Relaxed structures: Pm-3m KMgF3(100) on Pm-3m BaSnO3(110)

3 cells of KMgF3(100) on 2 of BaSnO3(110), with [010] along [001]; the film is strained by +4.4% and −1.6% in the plane and −0.5% along its normal. The learned potential PET-MAD placed the film on the substrate, for up to three pairs of terminations. DFT then relaxed up to 6 Å on each side of the interface, with the rest of the substrate held and the rest of the film rigid, and the same atoms of each slab alone.

The interface (14 Ba, 45 F, 15 K, 15 Mg, 42 O and 14 Sn atoms), relaxed in r2SCAN+rVV10:
145
Lattice="4.1233 0 0 0 11.6624 0 0 0 53.76" pbc="T T F"
O 2.063 4.471 7.09
O 2.063 10.302 7.09
Ba 0.001 5.684 8.098
Ba 0.001 11.515 8.098
O 0.001 2.621 8.242
O 0.001 8.452 8.242
Sn 2.063 2.974 8.339
Sn 2.063 8.805 8.339
O 2.062 1.304 9.538
O 2.062 7.136 9.538
O 2.058 4.23 9.91
O 2.058 10.061 9.91
O 4.123 0.017 11.169
Ba 4.121 2.889 11.22
Sn 2.061 5.826 11.173
O 4.123 5.848 11.169
Ba 4.121 8.72 11.22
Sn 2.061 11.657 11.173
O 2.062 1.458 12.642
O 2.062 4.373 12.642
O 2.062 7.289 12.642
O 2.062 10.205 12.642
Ba 0 0 14.1
O 0 2.916 14.1
Sn 2.062 2.916 14.1
Ba 0 5.831 14.1
O 0 8.747 14.1
Sn 2.062 8.747 14.1
O 2.062 1.458 15.558
O 2.062 4.373 15.558
O 2.062 7.289 15.558
O 2.062 10.205 15.558
O 0 0 17.016
Sn 2.062 0 17.016
Ba 0 2.916 17.016
O 0 5.831 17.016
Sn 2.062 5.831 17.016
Ba 0 8.747 17.016
O 2.062 1.458 18.473
O 2.062 4.373 18.473
O 2.062 7.289 18.473
O 2.062 10.205 18.473
Ba 0 0 19.931
O 0 2.916 19.931
Sn 2.062 2.916 19.931
Ba 0 5.831 19.931
O 0 8.747 19.931
Sn 2.062 8.747 19.931
O 2.062 1.458 21.389
O 2.062 4.373 21.389
O 2.062 7.289 21.389
O 2.062 10.205 21.389
O 0 0.024 22.848
Ba 0 2.91 22.829
Sn 2.062 5.853 22.848
Ba 0 8.77 22.825
Sn 2.062 0.02 22.853
O 0 5.876 22.85
O 2.062 4.391 24.239
O 2.062 10.142 24.166
O 2.062 1.419 24.374
O 2.062 7.184 24.48
O 0 2.872 25.615
Sn 2.062 2.996 25.692
O 0 8.61 25.689
Sn 2.062 8.828 25.685
Ba 0 5.774 25.845
Ba 0 0.025 25.923
O 2.062 10.334 26.968
F 2.062 1.5 27.221
O 2.061 4.36 27.176
F 2.061 7.646 27.795
Mg 2.061 2.743 28.736
Mg 2.061 5.839 28.707
F 0 6.019 28.669
Mg 2.061 9.515 28.682
F 0 2.426 28.867
F 0 9.67 28.9
F 2.061 4.294 29.769
K 0 0.282 30.599
F 2.061 1.922 30.642
F 2.061 6.576 30.648
F 2.061 9.938 30.613
K 0 8.05 30.848
K 0 4.165 30.95
Mg 2.061 2.208 32.631
F 2.061 4.199 32.647
Mg 2.061 6.174 32.645
F 0 10.04 32.629
F 2.061 0.277 32.693
F 0 2.218 32.674
F 0 6.152 32.682
Mg 2.061 10.031 32.657
F 2.061 8.111 32.76
K 0 0.31 34.632
F 2.061 2.253 34.632
K 0 4.197 34.632
F 2.061 6.141 34.632
K 0 8.085 34.632
F 2.061 10.028 34.632
F 2.061 0.31 36.596
F 0 2.253 36.596
Mg 2.061 2.253 36.596
F 2.061 4.197 36.596
F 0 6.141 36.596
Mg 2.061 6.141 36.596
F 2.061 8.085 36.596
F 0 10.028 36.596
Mg 2.061 10.028 36.596
K 0 0.31 38.561
F 2.061 2.253 38.561
K 0 4.197 38.561
F 2.061 6.141 38.561
K 0 8.085 38.561
F 2.061 10.028 38.561
F 2.061 0.31 40.525
F 0 2.253 40.525
Mg 2.061 2.253 40.525
F 2.061 4.197 40.525
F 0 6.141 40.525
Mg 2.061 6.141 40.525
F 2.061 8.085 40.525
F 0 10.028 40.525
Mg 2.061 10.028 40.525
K 4.121 0.306 42.482
F 2.06 2.254 42.498
K 4.121 4.194 42.482
F 2.06 6.141 42.498
K 4.121 8.081 42.482
F 2.06 10.029 42.498
F 2.06 0.31 44.459
Mg 2.059 2.254 44.478
F 4.121 2.254 44.461
F 2.06 4.197 44.459
Mg 2.059 6.141 44.478
F 4.121 6.141 44.461
F 2.06 8.085 44.459
Mg 2.059 10.029 44.478
F 4.121 10.028 44.461
K 0 0.309 46.351
F 2.058 2.255 46.442
K 0 4.197 46.351
F 2.058 6.142 46.442
K 0 8.084 46.351
F 2.058 10.03 46.442

The strained slab of Pm-3m KMgF3(100) alone (45 F, 15 K and 15 Mg atoms), relaxed in r2SCAN+rVV10:
75
Lattice="4.1233 0 0 0 11.6624 0 0 0 32" pbc="T T F"
F 2.057 1.244 7.074
F 2.056 5.134 7.077
F 2.056 9.021 7.072
F 4.12 3.189 7.207
F 4.121 7.078 7.208
F 4.121 10.966 7.209
Mg 2.059 3.188 7.256
Mg 2.06 7.079 7.255
Mg 2.06 10.964 7.256
K 0 1.246 9.13
K 0.002 5.13 9.123
K 0.001 9.022 9.129
F 2.059 3.188 9.183
F 2.059 7.079 9.182
F 2.059 10.962 9.183
F 2.059 1.246 11.143
F 4.122 3.189 11.145
F 2.059 5.133 11.142
F 4.122 7.076 11.145
F 2.059 9.02 11.145
F 4.122 10.964 11.146
Mg 2.061 3.19 11.153
Mg 2.061 7.077 11.152
Mg 2.061 10.964 11.153
K 0 1.245 13.118
F 2.062 3.188 13.118
K 0 5.132 13.118
F 2.062 7.076 13.118
K 0 9.02 13.118
F 2.062 10.963 13.118
F 2.062 1.245 15.082
F 0 3.188 15.082
Mg 2.062 3.188 15.082
F 2.062 5.132 15.082
F 0 7.076 15.082
Mg 2.062 7.076 15.082
F 2.062 9.02 15.082
F 0 10.963 15.082
Mg 2.062 10.963 15.082
K 0 1.245 17.047
F 2.062 3.188 17.047
K 0 5.132 17.047
F 2.062 7.076 17.047
K 0 9.02 17.047
F 2.062 10.963 17.047
F 2.062 1.245 19.011
F 0 3.188 19.011
Mg 2.062 3.188 19.011
F 2.062 5.132 19.011
F 0 7.076 19.011
Mg 2.062 7.076 19.011
F 2.062 9.02 19.011
F 0 10.963 19.011
Mg 2.062 10.963 19.011
K 4.121 1.241 20.969
F 2.06 3.189 20.984
K 4.121 5.129 20.969
F 2.06 7.076 20.984
K 4.121 9.016 20.969
F 2.06 10.964 20.984
F 2.06 1.245 22.945
F 4.122 3.188 22.948
F 2.06 5.132 22.945
F 4.122 7.076 22.948
F 2.06 9.02 22.945
F 4.122 10.963 22.948
Mg 2.06 3.189 22.965
Mg 2.06 7.076 22.965
Mg 2.06 10.963 22.965
K 0.001 1.244 24.837
K 0.001 5.132 24.837
K 0.001 9.019 24.837
F 2.059 3.189 24.928
F 2.059 7.077 24.928
F 2.059 10.964 24.928

The interface (14 Ba, 45 F, 15 K, 15 Mg, 42 O and 14 Sn atoms), relaxed in r2SCAN+rVV10:
145
Lattice="4.1233 0 0 0 11.6624 0 0 0 53.76" pbc="T T F"
O 2.063 4.471 6.883
O 2.063 10.302 6.883
Ba 0.001 5.684 7.891
Ba 0.001 11.515 7.891
O 0.001 2.621 8.035
O 0.001 8.452 8.035
Sn 2.063 2.974 8.132
Sn 2.063 8.805 8.132
O 2.062 1.304 9.331
O 2.062 7.136 9.331
O 2.058 4.23 9.703
O 2.058 10.061 9.703
O 4.123 0.017 10.962
Ba 4.121 2.889 11.013
Sn 2.061 5.826 10.966
O 4.123 5.848 10.962
Ba 4.121 8.72 11.013
Sn 2.061 11.657 10.966
O 2.062 1.458 12.435
O 2.062 4.373 12.435
O 2.062 7.289 12.435
O 2.062 10.205 12.435
Ba 0 0 13.893
O 0 2.916 13.893
Sn 2.062 2.916 13.893
Ba 0 5.831 13.893
O 0 8.747 13.893
Sn 2.062 8.747 13.893
O 2.062 1.458 15.351
O 2.062 4.373 15.351
O 2.062 7.289 15.351
O 2.062 10.205 15.351
O 0 0 16.808
Sn 2.062 0 16.808
Ba 0 2.916 16.808
O 0 5.831 16.808
Sn 2.062 5.831 16.808
Ba 0 8.747 16.808
O 2.062 1.458 18.266
O 2.062 4.373 18.266
O 2.062 7.289 18.266
O 2.062 10.205 18.266
Ba 0 0 19.724
O 0 2.916 19.724
Sn 2.062 2.916 19.724
Ba 0 5.831 19.724
O 0 8.747 19.724
Sn 2.062 8.747 19.724
O 2.062 1.458 21.182
O 2.062 4.373 21.182
O 2.062 7.289 21.182
O 2.062 10.205 21.182
O 0.001 0.014 22.645
Ba 0 2.911 22.583
O 0.002 5.863 22.612
Ba 0 8.711 22.592
Sn 2.062 11.658 22.649
Sn 2.063 5.829 22.671
O 2.062 4.208 23.87
O 2.062 10.063 23.905
O 2.063 1.256 24.308
O 2.063 7.111 24.321
Sn 2.062 2.961 25.416
Sn 2.062 8.806 25.45
O 0 2.665 25.516
O 0.001 8.503 25.589
Ba 0.002 11.534 25.787
Ba 0.002 5.733 26.01
O 2.063 4.398 26.72
O 2.064 10.25 26.762
F 0.009 6.096 28.806
F 0.012 1.868 28.992
K 2.073 8.14 29.063
F 0.01 9.922 29.121
K 2.071 0.01 29.18
K 2.074 3.905 29.165
F 0.012 4.015 30.878
Mg 0.012 5.977 30.863
F 2.073 5.973 30.881
Mg 0.011 2.041 30.965
F 2.073 2.048 31.016
F 0.011 7.901 30.975
Mg 0.011 9.845 31.046
F 0.012 0.117 31.129
F 2.073 9.833 31.087
K 2.075 4.025 32.947
F 0.012 5.934 32.904
K 2.074 0.132 32.996
F 0.012 2.126 32.951
K 2.075 7.87 32.963
F 0.012 9.803 32.989
F 0.013 0.123 34.925
Mg 0.013 2.067 34.925
F 2.074 2.067 34.925
F 0.013 4.011 34.925
Mg 0.013 5.954 34.925
F 2.074 5.954 34.925
F 0.013 7.898 34.925
Mg 0.013 9.842 34.925
F 2.074 9.842 34.925
K 2.074 0.123 36.889
F 0.013 2.067 36.889
K 2.074 4.011 36.889
F 0.013 5.954 36.889
K 2.074 7.898 36.889
F 0.013 9.842 36.889
F 0.013 0.123 38.854
Mg 0.013 2.067 38.854
F 2.074 2.067 38.854
F 0.013 4.011 38.854
Mg 0.013 5.954 38.854
F 2.074 5.954 38.854
F 0.013 7.898 38.854
Mg 0.013 9.842 38.854
F 2.074 9.842 38.854
K 2.074 0.123 40.818
F 0.013 2.067 40.818
K 2.074 4.011 40.818
F 0.013 5.954 40.818
K 2.074 7.898 40.818
F 0.013 9.842 40.818
F 0.011 0.125 42.793
Mg 0.013 2.068 42.784
F 2.074 2.067 42.79
F 0.011 4.012 42.793
Mg 0.013 5.956 42.784
F 2.074 5.954 42.79
F 0.011 7.9 42.793
Mg 0.013 9.843 42.784
F 2.074 9.842 42.79
K 2.071 0.122 44.801
F 0.013 2.067 44.753
K 2.071 4.009 44.801
F 0.013 5.954 44.753
K 2.071 7.897 44.801
F 0.013 9.842 44.753
Mg 0.011 2.067 46.68
F 2.073 2.069 46.717
Mg 0.011 5.954 46.68
F 2.073 5.956 46.717
Mg 0.011 9.842 46.68
F 2.073 9.844 46.717
F 0.006 0.122 46.866
F 0.006 4.01 46.866
F 0.006 7.897 46.866

The strained slab of Pm-3m KMgF3(100) alone (45 F, 15 K and 15 Mg atoms), relaxed in r2SCAN+rVV10:
75
Lattice="4.1233 0 0 0 11.6624 0 0 0 32" pbc="T T F"
F 0.015 2.07 7.072
F 0.015 5.957 7.072
F 0.015 9.845 7.072
K 2.078 0.125 7.161
K 2.078 4.012 7.161
K 2.078 7.9 7.161
Mg 0.016 2.07 9.03
Mg 0.016 5.957 9.03
Mg 0.016 9.844 9.03
F 0.015 0.126 9.06
F 2.077 2.069 9.053
F 0.015 4.013 9.06
F 2.077 5.957 9.053
F 0.015 7.901 9.06
F 2.077 9.844 9.053
K 2.079 0.125 11.029
F 0.016 2.07 11.015
K 2.079 4.013 11.029
F 0.016 5.957 11.015
K 2.079 7.9 11.029
F 0.016 9.844 11.015
F 0.017 0.126 12.988
Mg 0.017 2.069 12.988
F 2.078 2.069 12.988
F 0.017 4.013 12.988
Mg 0.017 5.957 12.988
F 2.078 5.957 12.988
F 0.017 7.901 12.988
Mg 0.017 9.844 12.988
F 2.078 9.844 12.988
K 2.078 0.126 14.953
F 0.017 2.069 14.953
K 2.078 4.013 14.953
F 0.017 5.957 14.953
K 2.078 7.901 14.953
F 0.017 9.844 14.953
F 0.017 0.126 16.917
Mg 0.017 2.069 16.917
F 2.078 2.069 16.917
F 0.017 4.013 16.917
Mg 0.017 5.957 16.917
F 2.078 5.957 16.917
F 0.017 7.901 16.917
Mg 0.017 9.844 16.917
F 2.078 9.844 16.917
K 2.078 0.126 18.882
F 0.017 2.069 18.882
K 2.078 4.013 18.882
F 0.017 5.957 18.882
K 2.078 7.901 18.882
F 0.017 9.844 18.882
Mg 0.017 2.071 20.847
Mg 0.017 5.958 20.847
Mg 0.017 9.846 20.847
F 0.015 0.127 20.857
F 2.078 2.069 20.853
F 0.015 4.015 20.857
F 2.078 5.957 20.853
F 0.015 7.902 20.857
F 2.078 9.844 20.853
F 0.017 2.07 22.816
F 0.017 5.957 22.816
F 0.017 9.844 22.816
K 2.075 0.124 22.864
K 2.075 4.012 22.864
K 2.075 7.899 22.864
Mg 0.015 2.069 24.743
Mg 0.015 5.957 24.743
Mg 0.015 9.844 24.743
F 2.077 2.071 24.78
F 2.077 5.958 24.78
F 2.077 9.846 24.78
F 0.01 0.125 24.93
F 0.01 4.012 24.93
F 0.01 7.9 24.93
